Relaxed structures from a DFT study of interstitial H in amorphous In-Ga-Zn oxide (In:Ga:Zn = 2:1:1)

They can include metastable forms and reference structures, such as a clean host or a free molecule. Learned potentials proposed many of the starting structures, and made any amorphous part.

A periodic cell (Ga18HIn36O99Zn18, charge -1), relaxed in HSE06:
172
Lattice="12.999 0 0 0 12.999 0 0 0 12.999" pbc="T T T"
O 5.521 9.998 0.077
In 6.626 0.442 0.197
Zn 0.795 1.293 0.272
In 9.846 4.542 0.337
O 9.525 9.493 0.348
O 7.878 11.742 0.434
In 3.468 2.559 0.499
O 0.722 10.291 0.479
In 0.574 4.666 0.751
O 7.904 4.981 0.793
In 10.711 1.256 0.87
In 2.367 11.755 0.926
O 10.863 12.22 0.875
O 4.524 4.339 1.021
In 6.427 3.557 1.098
In 0.137 8.172 1.082
O 5.319 1.619 1.297
O 12.378 2.792 1.364
O 8.557 0.976 1.618
O 12.517 6.227 1.629
Ga 7.853 6.687 1.657
Zn 3.785 8.005 1.75
O 0.71 12.854 1.738
Zn 5.465 10.75 1.82
In 12.337 11.188 1.883
H 9.885 3.62 2.008
O 1.93 7.798 2.059
O 9.684 6.768 2.167
Ga 8.357 12.191 2.225
O 11.826 9.204 2.287
O 7.611 8.669 2.399
In 9.746 8.98 2.354
O 3.815 11.808 2.377
O 2.823 2.021 2.568
O 1.648 4.777 2.736
Zn 4.477 0.743 2.84
O 6.613 11.963 2.796
O 4.831 9.124 2.943
O 6.519 6.377 2.958
O 10.894 1.339 3.07
O 7.179 3.473 3.082
O 9.587 11.164 3.131
Ga 12.015 2.853 3.162
Zn 1.429 0.71 3.297
In 8.824 2.23 3.299
In 11.33 6.179 3.333
Ga 1.692 6.554 3.4
Ga 6.282 8.165 3.629
Ga 2.155 3.328 3.727
O 11.316 4.259 4.047
Zn 3.801 10.604 3.984
O 0.529 2.341 4.123
Ga 6.95 4.973 4.136
O 12.554 11.326 4.051
O 0.096 6.87 4.256
O 3.173 6.801 4.441
In 10.768 12.666 4.388
O 8.537 0.327 4.453
O 10.011 8.712 4.484
O 5.207 0.954 4.58
O 2.299 12.826 4.704
In 6.571 12.283 4.919
O 2.466 9.663 4.983
Zn 11.648 9.752 4.985
Zn 9.006 10.343 4.956
O 9.263 2.841 5.205
O 8.21 5.778 5.247
O 2.955 3.548 5.328
O 5.593 4.498 5.257
O 7.207 10.269 5.319
Zn 3.824 5.286 5.426
O 5.873 7.889 5.414
In 1.247 11.253 5.549
O 4.748 11.446 5.454
Zn 5.354 2.604 5.583
O 10.917 6.359 5.785
Zn 9.274 7.429 5.762
O 10.431 11.216 5.913
Ga 3.743 12.941 5.907
O 11.708 0.556 5.997
Zn 12.902 2.062 6.015
In 10.217 4.418 6.05
Ga 12.651 7.014 6.031
In 3.674 8.231 6.009
O 12.567 8.792 6.35
In 8.536 1.334 6.355
Zn 6.812 6.452 6.543
Ga 6.678 9.379 6.827
O 4.232 1.418 6.949
O 6.905 2.453 6.99
O 7.154 12.805 6.956
O 11.844 3.418 7.131
O 3.757 6.339 7.113
O 1.228 1.567 7.234
Zn 2.707 2.713 7.15
O 0.694 6.071 7.165
O 8.053 8.072 7.215
O 2.713 11.888 7.175
O 0.077 11.414 7.278
Ga 11.335 12.196 7.335
O 5.023 9.051 7.628
O 9.825 0.572 7.791
O 9.028 4.396 7.785
O 2.37 8.843 7.824
Zn 0.526 9.533 7.846
O 6.37 5.406 8.039
Ga 7.245 3.8 8.203
In 5.777 0.967 8.335
Zn 11.277 1.927 8.307
In 12.903 4.736 8.531
In 2.247 6.853 8.489
O 7.328 10.358 8.452
In 3.634 10.502 8.519
In 8.528 12.079 8.498
In 1.339 12.954 8.492
O 2.629 4.042 8.594
O 10.385 11.024 8.643
In 4.513 4.893 8.698
O 12.211 0.275 9.05
O 5.493 2.995 9.108
O 4.806 12.198 9.179
In 8.38 8.769 9.341
O 11.139 5.504 9.364
Zn 5.247 7.878 9.495
Ga 9.597 4.471 9.563
O 12.959 9.315 9.639
O 7.382 0.355 9.727
Ga 11.282 9.929 9.816
O 2.026 11.386 9.842
O 2.48 1.078 9.905
O 10.418 2.744 9.865
O 0.249 3.266 9.928
O 0.851 6.242 9.865
O 3.916 6.494 9.922
O 7.934 3.565 9.952
O 7.043 7.481 10.148
O 10.251 8.44 10.135
O 4.805 9.627 10.333
In 6.261 11.279 10.437
In 2.22 3.024 10.46
Ga 11.597 12.901 10.736
In 8.656 1.791 10.857
Zn 5.925 3.294 10.986
In 11.198 6.711 11.026
O 8.041 10.308 11.047
In 3.462 12.666 11.028
O 9.782 0.006 11.106
O 11.714 11.097 11.247
O 9.257 5.633 11.258
O 2.33 8.523 11.297
In 1.043 10.151 11.277
In 11.855 3.033 11.389
Ga 1.347 6.998 11.435
O 3.936 3.434 11.536
Ga 7.471 6.258 11.498
O 6.031 5.167 11.561
O 5.413 12.619 11.787
O 12.283 1.054 12.029
Ga 4.048 9.217 12.018
O 12.708 7.73 12.064
O 3.051 10.849 12.229
O 7.058 2.281 12.29
In 4.123 5.598 12.322
In 9.707 11.279 12.338
O 11.707 4.894 12.354
O 9.971 2.607 12.484
O 2.002 5.77 12.594
O 1.474 3.049 12.698
O 2.683 0.583 12.87
O 7.535 7.374 12.963
O 4.314 7.603 12.977
In 7.466 9.408 12.964
